Relaxed structures: amorphous SiO2/HfO2 with an oxide layer of 75% Y and 25% Ca

Each slab has the added oxide between SiO2 below and HfO2 above. Learned potentials melted, quenched and relaxed it. DFT then relaxed only its middle, for up to 12 steps.

A slab (Ca2Hf24O107Si24Y6), relaxed in r2SCAN:
163
Lattice="10.5 0 0 0 10.5 0 0 0 29" pbc="T T F"
O 8.34 2.939 5.03
O 9.342 5.638 5.27
O 2.795 9.296 5.461
O 4.373 0.968 5.619
O 0.444 3.66 5.629
O 0.24 7.899 5.594
Si 9.357 4.074 5.716
O 2.63 5.498 5.735
O 7.881 7.636 5.991
O 5.598 9.187 6.041
Si 9.432 7.019 6.138
O 2.979 3.093 6.235
O 5.832 3.13 6.159
Si 4.148 9.952 6.166
O 5.072 6.774 6.328
Si 1.552 8.604 6.333
Si 7.42 2.819 6.439
Si 1.805 4.212 6.36
Si 4.413 2.364 6.467
Si 6.339 7.835 6.605
Si 3.541 6.37 6.783
O 8.438 3.956 7.115
O 2.469 7.542 7.198
O 0.802 9.751 7.197
O 7.462 1.465 7.372
O 9.897 6.681 7.678
O 1.189 4.68 7.817
O 3.784 10.035 7.758
O 4.423 2.023 8.055
O 3.766 5.393 8.058
O 6.7 7.83 8.182
Si 0.62 0.262 8.436
O 9.77 1.144 8.423
O 1.883 1.278 8.437
Si 3.447 0.871 8.62
Si 0.252 5.694 8.678
Si 8.202 1.289 8.827
O 6.058 5.634 9.404
Si 4.449 5.447 9.525
Si 6.963 6.974 9.524
O 9.986 4.573 9.629
O 7.799 10.364 9.559
O 7.737 2.468 9.812
O 8.476 6.527 9.84
O 1.041 6.598 9.793
O 0.691 9.859 9.755
O 4.083 4.018 10.226
O 3.446 1.045 10.254
O 5.341 10.006 10.306
O 3.985 6.675 10.476
O 6.731 8.008 10.716
Si 6.878 9.639 10.717
Si 9.062 5.332 10.755
Ca 1.656 2.369 11.19
O 2.833 9.308 11.218
Si 4.077 10.359 11.231
Si 1.239 9.659 11.275
Si 7.564 2.91 11.405
O 7.891 4.511 11.421
Si 0.895 6.771 11.431
O 5.961 2.87 11.823
Si 4.557 3.694 11.777
O 0.528 8.304 11.822
O 10.113 5.869 11.877
O 0.869 0.484 12.093
Si 3.832 6.524 12.121
O 2.199 6.258 12.235
O 7.29 9.938 12.224
O 8.599 2.156 12.304
O 3.377 2.86 12.488
O 4.66 5.151 12.476
O 4.519 0.267 12.684
O 4.369 7.646 13.093
Ca 9.16 0.331 13.274
Y 5.754 9.142 13.87
Y 4.154 1.726 14.372
O 7.557 10.165 14.991
O 4.439 10.281 15.204
O 10.211 10.298 15.435
O 2.279 1.804 15.525
O 4.053 4.552 15.645
O 7.042 4.967 15.898
O 5.834 7.96 15.856
O 5.657 2.13 15.96
O 8.863 8.073 15.989
Si 8.787 9.731 16.007
O 2.093 8.43 16.08
O 1.694 5.653 16.18
Y 3.748 6.814 16.24
Hf 2.18 3.701 16.419
Hf 1.837 10.345 16.449
Hf 7.278 6.72 16.688
Y 5.895 0.097 16.785
Hf 5.58 3.917 16.834
Y 0.334 7.179 16.839
O 8.183 10.217 17.451
O 0.708 3.256 17.608
O 5.593 5.973 17.667
O 8.951 6.17 17.733
O 3.532 3.407 17.818
O 3.362 10.453 17.811
O 0.569 10.017 17.934
O 3.475 6.906 18.491
O 8.744 3.035 18.782
O 5.879 3.264 18.831
O 0.529 6.875 18.997
O 7.25 7.809 18.991
O 5.84 10.316 18.957
Hf 0.187 3.151 19.46
Hf 5.516 6.68 19.534
Hf 8.994 6.676 19.641
Y 7.865 9.948 19.594
Hf 3.968 10.169 19.667
O 1.757 1.648 19.756
Hf 3.515 3.278 19.78
Hf 0.759 10.333 19.841
O 1.848 4.534 19.873
Hf 2.222 6.687 19.939
Hf 7.434 3.591 19.991
O 7.167 5.513 19.975
O 2.137 8.883 20.04
O 9.747 1.235 20.326
O 9.627 8.661 20.296
O 4.377 1.518 20.408
O 9.672 4.856 20.385
O 4.427 5.078 20.373
O 4.727 8.364 20.388
O 3.121 3.231 21.982
O 8.373 3.231 21.972
O 3.122 6.73 21.983
O 8.373 6.73 21.972
O 3.121 10.232 21.983
O 8.372 10.232 21.973
O 0.399 3.228 22.173
O 5.647 3.226 22.177
O 0.4 6.728 22.171
O 5.647 6.725 22.176
O 0.398 10.226 22.174
O 5.647 10.226 22.177
Hf 4.534 1.477 22.469
Hf 9.786 1.477 22.457
Hf 4.534 4.976 22.469
Hf 9.786 4.977 22.457
Hf 4.535 8.476 22.468
Hf 9.787 8.476 22.457
Hf 1.869 3.226 23.565
Hf 7.123 3.225 23.559
Hf 1.868 6.726 23.564
Hf 7.123 6.725 23.558
Hf 1.869 10.226 23.565
Hf 7.123 10.225 23.559
O 3.163 1.48 23.942
O 8.416 1.479 23.93
O 3.163 4.977 23.941
O 8.416 4.978 23.928
O 3.164 8.479 23.939
O 8.415 8.478 23.927
O 0.722 1.476 23.985
O 5.976 1.476 23.99
O 0.722 4.978 23.987
O 5.976 4.976 23.99
O 0.722 8.475 23.987
O 5.976 8.475 23.99

A slab (Ca2Hf24O107Si24Y6), relaxed in r2SCAN:
163
Lattice="10.5 0 0 0 10.5 0 0 0 29" pbc="T T F"
O 9.453 3.037 5.247
O 6.88 1.986 5.257
O 0.9 5.006 5.351
O 8.8 5.603 5.472
O 7.811 8.13 5.492
O 8.746 0.333 5.63
O 3.539 5.602 5.649
Si 8.409 1.913 5.833
O 6.226 5.941 5.751
O 4.389 0.881 5.91
Si 9.922 4.499 5.867
O 1.839 7.519 5.861
O 4.967 3.49 5.956
Si 2.026 5.938 6.114
Si 7.684 6.596 6.094
Si 5.539 1.998 6.18
O 10.185 8.838 6.18
Si 8.664 9.329 6.241
O 2.057 10.131 6.162
Si 4.941 5.082 6.267
Si 1.22 8.806 6.604
Si 3.386 0.126 6.951
O 8.416 2.32 7.404
O 10.035 4.465 7.496
O 3.985 9.291 7.637
O 5.978 1.661 7.726
O 1.813 5.718 7.715
O 7.998 6.759 7.708
O 8.048 9.364 7.761
O 4.933 5.23 7.87
O 3.024 1.074 8.195
O 1.264 8.725 8.226
O 1.68 3.224 8.293
Si 0.859 4.606 8.41
O 5.887 7.891 8.419
Si 7.259 2.281 8.52
Si 7.469 8.053 8.56
O 6.812 3.778 8.889
Si 4.512 8.521 8.938
Si 2.872 2.385 9.094
Si 5.353 4.421 9.175
O 4.158 3.33 9.364
O 3.334 7.532 9.441
Si 1.847 8.202 9.624
O 7.575 1.544 9.929
O 0.319 4.65 9.918
O 7.907 8.191 10.073
O 4.519 9.752 10.107
O 0.872 7.167 10.35
O 2.788 1.563 10.528
O 5.629 5.295 10.501
O 1.974 9.498 10.632
Si 3.26 0.007 10.901
O 8.717 3.499 11.23
Si 10.096 4.325 11.318
Si 7.679 2.253 11.431
Y 8.274 9.339 11.777
O 6.317 3.056 11.897
Si 0.432 7.099 11.924
Si 5.869 4.689 12.008
O 10.014 5.76 12.084
O 0.536 3.332 12.153
O 10.211 8.497 12.297
O 7.908 1 12.412
O 3.414 0.067 12.492
O 4.4 4.494 12.605
O 6.865 5.561 12.913
O 1.766 7.109 12.871
Ca 4.33 2.193 13.351
O 7.158 8.547 13.356
Y 1.58 9.47 13.424
O 0.709 1.052 13.595
Si 0.915 2.66 13.556
O 2.401 3.217 13.847
Y 3.154 5.65 13.862
Hf 7.133 6.861 14.474
Ca 6.967 10.405 14.813
O 0.123 3.07 14.94
O 4.997 6.478 14.912
O 4.832 0.623 15.044
O 10.256 9.597 14.973
O 9.132 6.73 15.053
O 2.723 9.3 15.268
O 4.36 3.731 15.35
O 1.877 5.178 15.56
Hf 0.038 0.938 15.742
Si 3.523 0.109 15.846
O 2.358 1.312 15.778
O 8.603 1.171 16.024
O 7.345 8.472 15.969
Hf 2.461 3.318 16.077
O 7.109 5.327 16.074
Y 10.323 5.187 16.261
Hf 9.543 8.286 16.346
Hf 5.165 5.164 16.411
O 0.562 7.251 16.905
O 0.927 3.223 17.416
O 3.729 10.261 17.417
O 0.617 10.417 17.407
O 6.151 3.667 17.763
O 3.465 4.203 17.761
Y 2.142 8.675 17.84
O 6.276 10.465 17.83
Y 7.543 1.784 17.871
O 5.744 6.752 17.866
O 8.492 7.011 17.89
Hf 7.113 8.608 18.013
O 9.107 4.183 18.084
Hf 7.527 5.342 18.199
O 8.864 9.501 18.194
O 2.999 6.672 18.259
Si 2.72 5.208 18.858
O 9.181 1.687 19.176
O 3.82 1.823 19.248
Hf 4.796 0.124 19.269
Hf 0.077 3.165 19.259
Hf 10.37 10.439 19.345
Hf 4.99 3.361 19.463
O 3.775 8.852 19.504
O 1.317 4.892 19.571
Hf 4.69 7.123 19.575
O 1.063 8.907 19.729
O 1.119 1.571 19.833
O 6.312 1.756 19.813
O 6.306 8.537 19.838
O 6.529 5.141 19.896
O 3.889 5.144 19.992
O 5.206 3.422 21.496
O 10.455 3.418 21.488
O 5.206 6.923 21.495
O 10.454 6.921 21.488
O 5.207 10.425 21.495
O 10.456 10.422 21.492
O 2.486 3.424 21.683
O 7.735 3.425 21.689
O 2.486 6.922 21.688
O 7.735 6.926 21.695
O 2.487 10.421 21.686
O 7.737 10.427 21.69
Hf 1.372 1.672 21.969
Hf 6.621 1.675 21.979
Hf 1.373 5.171 21.97
Hf 6.623 5.175 21.98
Hf 1.373 8.672 21.971
Hf 6.624 8.676 21.978
Hf 3.957 3.422 23.078
Hf 9.211 3.422 23.076
Hf 3.96 6.921 23.079
Hf 9.213 6.923 23.079
Hf 3.959 10.422 23.078
Hf 9.211 10.425 23.078
O 0.009 1.673 23.448
O 0.009 5.17 23.445
O 0.009 8.668 23.447
O 2.814 1.675 23.494
O 5.257 1.672 23.455
O 8.066 1.676 23.503
O 2.814 5.172 23.5
O 5.258 5.174 23.454
O 8.068 5.173 23.506
O 2.815 8.673 23.501
O 5.257 8.672 23.451
O 8.067 8.679 23.505

A slab (Ca2Hf24O107Si24Y6), relaxed in r2SCAN:
163
Lattice="10.5 0 0 0 10.5 0 0 0 30" pbc="T T F"
O 8.882 0.385 5.457
O 0.942 1.291 5.55
O 3.593 0.827 5.684
O 0.524 9.231 5.679
O 6.196 0.616 5.769
O 0.556 6.672 5.911
Si 10.387 0.167 6.037
O 7.774 2.646 6.25
O 2.601 3.229 6.192
Si 7.65 1.052 6.303
Si 2.325 1.642 6.293
O 9.667 4.363 6.408
O 2.803 8.039 6.416
Si 1.197 8.036 6.532
O 5.389 7.23 6.599
Si 4.857 0.524 6.668
O 7.023 5.058 6.673
Si 8.195 3.984 7.029
O 4.294 5.002 7.004
Si 0.125 5.529 6.978
Si 5.708 5.776 7.261
Si 4.173 8.086 7.277
Si 2.924 4.26 7.407
O 4.696 9.592 7.369
O 10.269 0.291 7.647
O 1.544 5.079 7.638
O 7.701 0.554 7.855
O 2.305 1.253 7.896
O 4.858 1.587 7.925
O 9.619 6.216 8.072
O 0.794 8.129 8.13
O 8.339 3.732 8.626
O 8.791 8.791 8.552
Si 8.999 10.402 8.557
Si 3.509 1.893 8.803
O 3.242 3.494 8.812
O 5.988 5.991 8.848
O 3.883 7.493 8.77
Si 9.894 7.629 8.808
O 9.248 0.289 10.087
Si 8.371 3.812 10.241
O 3.414 1.267 10.29
Si 6.288 5.883 10.373
O 10.259 7.419 10.35
O 9.566 4.83 10.625
O 6.916 4.406 10.779
O 7.455 6.914 10.875
Y 3.776 7.885 10.897
O 8.581 2.505 11.113
Si 10.349 6.087 11.229
O 4.974 6.048 11.271
Si 8.808 0.939 11.509
O 2.136 3.184 11.536
O 1.39 5.726 11.51
O 5.432 9.04 11.562
Si 3.188 1.956 11.77
O 7.333 0.393 11.953
O 4.642 2.496 12.255
Si 7.847 6.993 12.446
Si 1.911 4.477 12.483
O 9.463 6.574 12.558
Si 6.509 9.646 12.566
O 9.883 0.68 12.652
O 2.525 8.185 12.701
Y 5.374 4.445 12.885
O 2.664 1.009 12.984
O 7.66 8.492 13.024
O 3.287 4.838 13.255
O 7.039 6.058 13.465
O 0.807 4.315 13.616
O 5.9 9.923 14.049
Y 0.816 0.344 14.165
Ca 4.723 1.3 14.202
Si 2.849 7.852 14.218
Y 9.904 5.628 14.605
O 4.301 7.233 14.555
O 5.703 3.337 14.761
O 1.68 6.991 15.011
O 2.786 9.366 15.053
O 8.688 4.02 15.175
Y 6.241 7.883 15.153
O 0.683 1.907 15.541
Ca 2.614 4.787 15.456
O 10.089 9.563 15.982
Hf 6.894 3.995 16.177
O 6.851 6.026 16.304
O 9.308 6.926 16.252
O 3.889 0.808 16.435
O 0.567 4.806 16.367
Hf 10.047 3.106 16.507
Si 3.466 9.716 16.498
O 8.1 2.166 16.62
O 4.389 4.861 16.875
O 4.778 8.851 16.903
Y 0.759 7.413 17.01
O 7.47 8.924 17.023
Si 9.026 9.48 17.169
O 2.309 9.437 17.617
O 8.363 4.547 17.849
O 5.982 3.008 17.857
Hf 8.122 6.566 17.855
Hf 4.324 1.941 18.038
O 2.53 2.763 18.164
O 2.463 6.532 18.19
O 9.037 0.225 18.268
O 9.589 8.386 18.321
O 5.883 0.538 18.447
Hf 7.559 1.659 18.385
Hf 4.391 5.977 18.371
O 6.17 7.054 18.528
O 10.285 2.768 18.609
Hf 5.908 9.023 18.785
O 10.374 6.02 18.877
Hf 9.363 4.39 19.637
O 4.065 8.194 19.609
Hf 2.433 9.547 19.641
O 3.545 0.873 19.68
Hf 1.495 2.385 19.728
O 3.641 4.757 19.773
O 0.869 0.377 19.91
Hf 1.596 6.067 19.932
O 7.605 9.348 19.908
O 7.929 2.728 20.015
O 7.998 6.009 20.026
O 1.045 8.178 20.093
Hf 9.765 9.502 20.069
O 0.884 4.225 20.419
O 5.379 2.647 21.048
O 5.425 9.682 21.03
O 5.383 6.152 21.155
O 8.955 0.562 21.462
O 9.022 8.134 21.512
O 2.871 2.587 21.593
O 8.848 4.332 21.634
Hf 4.437 4.381 21.619
O 2.863 6.325 21.64
Hf 4.439 0.929 21.659
Hf 4.497 7.893 21.715
O 3.008 9.64 21.673
Hf 7.346 2.643 21.925
Hf 7.345 6.147 21.925
Hf 7.345 9.644 21.928
O 6.457 4.395 22.543
O 6.455 0.894 22.55
O 0.43 2.634 22.581
O 0.43 6.14 22.584
O 6.455 7.894 22.552
O 0.429 9.638 22.593
Hf 9.867 0.892 23.297
Hf 9.869 4.393 23.285
Hf 9.867 7.893 23.293
O 3.508 0.89 23.471
Hf 2.181 2.639 23.518
O 3.51 4.394 23.469
Hf 2.182 6.141 23.52
O 3.512 7.893 23.481
Hf 2.182 9.638 23.523
O 8.653 2.642 23.644
O 8.651 6.136 23.64
O 8.651 9.638 23.651
O 1.142 0.893 24.367
O 1.142 4.388 24.357
O 1.141 7.887 24.365

A slab (Ca2Hf24O107Si24Y6), relaxed in r2SCAN:
163
Lattice="10.5 0 0 0 10.5 0 0 0 29" pbc="T T F"
O 8.595 2.858 5.191
O 0.786 3.398 5.368
O 10.207 0.818 5.456
O 5.875 2.416 5.513
O 2.65 5.409 5.53
O 3.262 2.797 5.666
O 3.583 8.041 5.74
O 1.741 9.798 5.732
Si 10.053 2.413 5.794
O 4.184 0.282 5.952
Si 7.246 3.088 6.093
Si 2.167 3.931 6.071
O 9.866 8.601 6.15
Si 4.482 1.883 6.197
O 5.073 6.066 6.304
Si 3.532 6.531 6.344
O 7.477 7.368 6.341
Si 3.209 9.513 6.327
Si 0.245 10.005 6.266
O 7.181 4.684 6.375
Si 6.567 6.095 6.878
Si 8.673 8.107 7.174
O 10.048 2.59 7.404
O 7.49 2.323 7.502
O 2.063 4.099 7.705
O 4.572 2.184 7.786
O 2.935 6.519 7.864
O 3.147 9.309 7.93
O 0.291 10.341 7.856
O 8.343 9.506 7.969
Si 8.811 2.454 8.424
O 8.938 7.068 8.443
O 6.499 6.269 8.499
Si 2.335 5.307 8.776
Si 9.527 10.202 8.866
O 9.004 1.147 9.335
Si 4.831 1.474 9.254
O 5.996 0.329 9.425
O 8.773 3.705 9.456
Si 7.627 6.914 9.474
Si 3.248 9.58 9.509
O 1.046 5.794 9.571
O 3.456 0.689 9.692
O 3.513 4.781 9.716
O 7.086 8.312 10.079
O 4.525 8.793 10.108
O 9.877 9.419 10.208
O 5.115 2.733 10.267
O 1.955 9.031 10.31
Si 5.976 9.48 10.432
O 7.974 5.864 10.668
Si 4.011 3.771 10.861
Si 8.732 4.446 10.884
Si 0.579 8.891 11.123
Si 0.771 5.914 11.152
O 10.2 4.767 11.526
O 0.197 7.367 11.505
O 2.843 2.968 11.582
O 6.091 9.934 11.95
O 4.659 4.835 11.997
O 2.124 5.72 11.973
O 8.069 3.516 12.057
O 9.823 1.431 12.546
O 0.641 9.64 12.546
Si 3.5 5.704 12.809
Si 8.693 2.447 13.153
O 3.825 7.216 13.226
Si 0.093 0.329 13.495
Y 2.451 2.731 13.61
O 7.395 1.64 13.724
Y 5.823 10.48 13.969
O 3.197 4.752 14.08
O 1.363 0.993 14.227
Ca 5.942 3.487 14.171
O 4.299 1.824 14.358
O 9.348 3.145 14.459
Si 4.193 8.018 14.612
O 5.843 8.143 14.625
O 3.781 9.576 14.614
O 9.597 10.229 14.622
O 5.732 5.353 15.409
Y 10.186 8.297 15.676
O 8.296 7.09 15.844
Y 8.464 1.364 15.93
O 3.809 7.162 15.915
Y 2.869 0.679 15.955
Ca 9.057 4.882 15.953
O 6.944 10.241 16.003
O 7.084 3.026 16.092
O 0.689 6.386 16.054
Y 3.496 5.014 16.198
Hf 6.367 6.999 16.183
O 2.174 2.995 16.272
O 1.388 9.56 16.449
O 4.652 0.811 17.64
O 10.023 1.634 17.646
O 4.859 4.28 17.743
O 7.666 4.967 17.821
O 5.624 8.193 17.821
O 10.308 4.584 17.913
O 10.216 8.156 17.921
Hf 6.33 10.166 17.903
Hf 6.611 3.31 17.996
Hf 0.95 6.365 18.012
O 2.068 0.984 18.126
O 7.431 1.385 18.051
Hf 1.195 2.91 18.11
O 2.404 5.003 18.236
Hf 1.337 9.58 18.446
O 2.411 7.745 18.518
O 7.979 9.775 19.113
Hf 9.036 1.347 19.409
Hf 4.21 8.2 19.411
Hf 3.752 1.118 19.456
Hf 3.949 4.471 19.5
Hf 8.935 4.868 19.47
O 2.675 2.875 19.579
Hf 9.008 8.168 19.579
O 7.958 3.118 19.654
O 7.915 6.601 19.734
O 2.862 9.81 19.772
O 0.007 2.809 19.923
O 5.234 2.847 19.856
O 0.016 6.408 19.892
O 4.791 6.353 19.905
O 5.326 9.963 19.867
O 10.443 9.987 19.896
O 4.082 1.164 21.577
O 9.333 1.17 21.571
O 4.078 4.667 21.574
O 9.327 4.669 21.572
O 4.081 8.167 21.577
O 9.33 8.161 21.574
O 1.358 1.162 21.773
O 6.61 1.164 21.763
O 1.356 4.664 21.777
O 6.606 4.664 21.765
O 1.358 8.158 21.775
O 6.607 8.164 21.765
Hf 0.243 2.913 22.058
Hf 5.492 2.913 22.055
Hf 0.241 6.411 22.064
Hf 5.491 6.414 22.054
Hf 0.245 9.911 22.058
Hf 5.491 9.914 22.059
Hf 2.829 1.161 23.162
Hf 8.079 1.164 23.154
Hf 2.83 4.661 23.163
Hf 8.076 4.663 23.156
Hf 2.829 8.16 23.164
Hf 8.077 8.162 23.156
O 4.122 2.913 23.528
O 9.37 2.916 23.527
O 4.125 6.414 23.531
O 9.371 6.413 23.536
O 4.123 9.916 23.534
O 9.371 9.916 23.524
O 1.681 2.912 23.589
O 6.929 2.913 23.581
O 1.682 6.411 23.595
O 6.93 6.414 23.58
O 1.68 9.91 23.587
O 6.93 9.914 23.582

A slab (Ca2Hf24O107Si24Y6), relaxed in r2SCAN:
163
Lattice="10.5 0 0 0 10.5 0 0 0 29" pbc="T T F"
O 2.804 2.815 5.202
O 8.186 3.61 5.183
O 5.684 2.677 5.349
O 4.209 0.537 5.412
O 9.304 6.249 5.439
O 0.268 4.088 5.523
O 7.726 0.898 5.567
O 0.856 7.983 5.624
Si 4.201 2.12 5.774
O 6.186 9.282 5.845
Si 7.235 2.443 5.857
Si 9.264 4.665 5.856
O 3.549 8.567 5.932
O 8.827 8.846 5.866
Si 1.425 3.113 6.093
Si 9.853 7.605 6.175
Si 4.667 9.713 6.233
Si 7.643 9.903 6.258
O 0.707 1.694 6.487
Si 2.077 8.446 6.608
O 1.689 9.894 7.212
O 4.124 2.274 7.38
O 8.797 4.752 7.411
O 7.365 2.613 7.48
O 1.978 3.761 7.478
Si 0.971 0.713 7.77
O 2.145 7.383 7.84
O 10.065 7.369 7.802
O 4.688 10.034 7.822
O 7.71 10.076 7.869
Si 2.926 2.761 8.347
Si 7.881 3.848 8.397
O 10.11 0.345 8.533
O 1.993 1.491 8.777
Si 0.854 7.152 8.805
Si 8.688 10.275 9.158
Si 4.932 0.038 9.334
O 6.825 4.67 9.29
O 9.012 3.191 9.384
O 1.121 5.64 9.353
O 5.637 1.515 9.633
O 3.619 3.224 9.726
O 8.596 8.834 9.958
O 0.869 8.139 10.088
O 5.661 9.358 10.117
O 8.181 0.888 10.24
O 3.637 0.487 10.292
Si 4.368 2.031 10.571
Si 8.669 2.365 10.731
Si 7.087 4.913 10.886
Si 1.504 5.264 10.883
O 7.959 6.309 11.014
O 1.084 3.741 11.185
O 4.802 7.215 11.175
Si 8.216 7.932 11.266
O 3.042 5.415 11.354
O 7.738 3.517 11.492
Si 5.406 8.658 11.559
O 5.722 4.905 11.74
O 0.568 6.284 11.722
O 9.814 2.016 11.808
Si 0.715 8.136 11.752
Si 4.431 5.89 12.034
O 0.977 9.795 11.954
O 4.293 2.161 12.133
O 6.946 8.48 12.103
O 9.522 8.127 12.259
Si 0.44 2.997 12.469
Y 2.826 0.492 12.591
O 4.408 9.351 12.601
O 1.315 7.836 13.316
O 1.419 2.132 13.386
O 10.269 4.056 13.499
O 4.419 6.084 13.616
Y 10.201 6.235 13.828
Y 10.42 9.774 13.972
Ca 3.391 7.993 14.243
Ca 6.655 4.588 14.442
O 8.116 6.184 14.382
O 1.928 10.252 14.511
O 7.239 0.031 14.711
O 4.353 10.29 15.227
O 9.922 0.963 15.309
O 8.228 3.093 15.427
Y 0.193 3.169 15.499
O 9.982 8.069 15.484
Si 5.915 10.157 15.578
O 0.774 5.47 15.747
Hf 8.174 1.302 16.066
Y 7.88 7.194 16.187
O 2.377 8.302 16.288
O 6.129 8.685 16.259
Hf 2.564 10.309 16.35
O 6.437 5.419 16.617
O 6.156 0.868 16.711
O 1.563 1.668 16.759
Hf 0.761 7.127 16.825
O 9.435 6.605 17.697
O 8.967 0.152 17.811
O 9.709 2.912 17.843
O 3.99 10.38 18.014
O 4.307 3.148 18.099
Hf 0.277 1.203 18.247
O 1.395 9.973 18.241
Hf 5.691 4.784 18.291
O 4.501 6.483 18.311
Y 5.376 8.504 18.37
Hf 5.44 1.435 18.498
O 6.875 2.806 18.639
O 1.511 7.279 18.703
O 7.427 8.064 18.851
O 1.912 4.736 19.293
O 7.333 5.17 19.37
O 6.417 10.409 19.368
Hf 8.616 3.331 19.519
Hf 8.782 6.644 19.549
Hf 2.951 6.438 19.631
Hf 8.312 9.94 19.583
O 1.671 1.593 19.693
Hf 2.975 3.224 19.683
Hf 2.794 10.268 19.678
O 9.36 1.374 20.071
O 3.879 8.486 20.073
O 4.195 1.342 20.154
O 4.372 4.759 20.191
O 9.701 4.888 20.175
O 9.581 8.448 20.189
O 3.047 3.136 21.785
O 8.298 3.144 21.788
O 3.052 6.642 21.784
O 8.3 6.641 21.79
O 3.05 10.148 21.789
O 8.302 10.141 21.789
O 0.326 3.142 21.985
O 5.576 3.14 21.982
O 0.328 6.64 21.979
O 5.578 6.643 21.986
O 0.327 10.141 21.987
O 5.58 10.142 21.98
Hf 4.461 1.39 22.273
Hf 9.713 1.391 22.273
Hf 4.465 4.891 22.268
Hf 9.712 4.891 22.273
Hf 4.466 8.393 22.27
Hf 9.714 8.39 22.273
Hf 1.799 3.14 23.372
Hf 7.046 3.14 23.373
Hf 1.8 6.639 23.368
Hf 7.05 6.64 23.376
Hf 1.8 10.141 23.374
Hf 7.049 10.141 23.372
O 3.092 1.392 23.748
O 8.341 1.393 23.744
O 3.094 4.89 23.738
O 8.343 4.893 23.748
O 3.094 8.393 23.74
O 8.344 8.391 23.746
O 0.651 1.392 23.8
O 5.9 1.39 23.799
O 0.653 4.894 23.798
O 5.902 4.891 23.797
O 0.653 8.388 23.799
O 5.903 8.394 23.801

A slab (Ca2Hf24O107Si24Y6), relaxed in r2SCAN:
163
Lattice="10.5 0 0 0 10.5 0 0 0 29" pbc="T T F"
O 7.322 1.73 5.322
O 6.641 9.567 5.402
O 9.236 10.458 5.431
O 0.609 8.67 5.547
O 7.77 4.581 5.64
O 7.495 7.1 5.588
O 1.306 0.767 5.791
Si 7.697 0.242 5.874
O 10.034 6.24 5.853
O 2.22 6.694 6.048
O 4.83 7.526 5.99
Si 6.352 8.117 6.134
Si 0.179 10.134 6.085
Si 7.357 3.101 6.229
Si 8.454 5.959 6.23
O 3.028 2.708 6.261
Si 0.727 7.261 6.348
O 4.219 4.967 6.35
Si 3.73 6.478 6.614
O 5.844 3.1 6.846
Si 1.938 1.7 6.963
Si 4.263 3.494 7.017
O 8.655 2.882 7.157
O 7.672 0.173 7.508
O 6.643 8.289 7.717
O 0.143 10.117 7.716
O 0.671 2.4 7.763
O 8.443 6.073 7.863
O 0.541 7.594 7.948
O 2.887 0.908 8.049
O 3.634 6.554 8.212
Si 9.725 2.888 8.345
Si 7.491 9.409 8.517
O 3.903 3.24 8.609
Si 0.024 8.908 8.796
O 10.012 4.357 8.979
O 8.886 8.794 8.971
Si 3.545 1.768 9.279
Si 8.816 5.476 9.32
O 9.127 2.001 9.571
Si 4.173 6.97 9.685
O 4.513 8.559 9.66
O 4.692 0.776 9.846
O 7.538 4.643 9.833
O 6.797 9.785 9.862
O 5.307 5.899 10.036
O 0.525 8.949 10.284
Si 5.257 9.838 10.298
O 9.325 6.498 10.429
O 2.572 2.056 10.528
Si 6.26 4.795 10.8
Ca 0.906 5.964 10.876
O 3.064 6.89 10.912
O 5.726 3.329 11.138
Si 9.073 1.781 11.186
Ca 8.966 8.867 11.368
O 0.144 1.493 11.593
O 8.106 0.605 11.668
Si 1.528 2.396 11.683
O 0.98 3.91 11.782
O 5.522 9.705 11.857
O 8.602 2.997 12.214
O 6.584 5.586 12.229
Si 3.083 7.19 12.576
Y 6.44 2.053 12.733
O 1.574 6.845 12.998
O 3.488 8.707 13.004
O 1.896 2.061 13.243
O 4.174 6.162 13.178
Si 4.861 9.561 13.338
Si 5.565 5.396 13.489
O 4.684 0.669 13.633
Y 10.295 3.046 13.637
O 8.974 8.685 13.689
O 5.359 3.808 13.779
O 5.881 8.838 14.296
O 9.735 0.843 14.39
Si 9.782 9.721 14.643
Y 3.014 1.141 14.869
O 6.221 5.883 14.906
O 0.857 4.63 14.973
O 0.709 9.167 15.043
O 7.246 2.235 15.088
Y 0.83 6.961 15.108
Y 7.435 7.79 15.238
O 3.491 9.822 15.837
Y 5.901 3.797 15.894
O 9.121 6.449 15.851
O 9.952 2.903 15.976
O 8.716 9.764 15.998
O 4.018 2.58 16.129
Hf 8.668 1.403 16.15
Si 0.587 3.977 16.408
O 2.519 6.458 16.351
O 1.736 3.337 17.372
O 7.36 4.51 17.626
O 10.442 4.899 17.594
O 7.646 7.934 17.592
O 10.248 0.68 17.671
O 5.044 7.904 17.654
Hf 3.872 9.68 17.66
O 5.051 0.88 17.834
Hf 8.811 6.14 17.818
O 7.737 0.959 17.907
O 4.609 4.537 17.854
Hf 3.598 6.45 17.894
O 10.202 7.861 17.884
Hf 3.687 2.487 18.103
Hf 9.043 9.563 18.126
O 2.548 0.7 18.203
O 2.614 8.328 18.528
Hf 6.345 0.736 19.322
Hf 0.89 1.089 19.258
Hf 1.001 4.279 19.332
Hf 6.156 4.654 19.259
O 2.193 5.927 19.253
Hf 6.358 7.916 19.271
Hf 0.978 7.671 19.381
O 7.488 6.22 19.498
O 5.361 2.677 19.647
O 7.628 9.558 19.599
O 2.357 2.778 19.68
O 5.054 9.639 19.745
O 10.215 2.692 19.777
O 10.188 6.056 19.803
O 4.969 6.265 19.769
O 0.005 9.665 19.755
O 0.94 0.911 21.446
O 6.189 0.911 21.436
O 0.939 4.409 21.443
O 6.187 4.414 21.436
O 0.941 7.915 21.442
O 6.189 7.911 21.434
O 3.662 0.915 21.629
O 8.915 0.912 21.636
O 3.658 4.412 21.628
O 8.913 4.413 21.636
O 3.663 7.913 21.636
O 8.911 7.915 21.63
Hf 4.778 2.664 21.915
Hf 10.03 2.663 21.928
Hf 4.775 6.162 21.918
Hf 10.026 6.165 21.921
Hf 4.778 9.664 21.916
Hf 10.03 9.662 21.927
Hf 2.196 0.912 23.027
Hf 7.442 0.911 23.022
Hf 2.192 4.411 23.026
Hf 7.439 4.412 23.022
Hf 2.192 7.912 23.026
Hf 7.439 7.912 23.021
O 0.897 2.663 23.404
O 3.341 2.662 23.445
O 6.146 2.665 23.389
O 8.587 2.662 23.449
O 0.894 6.166 23.394
O 3.336 6.158 23.446
O 6.142 6.163 23.393
O 8.584 6.165 23.445
O 0.9 9.661 23.401
O 3.342 9.665 23.445
O 6.146 9.663 23.39
O 8.588 9.66 23.449
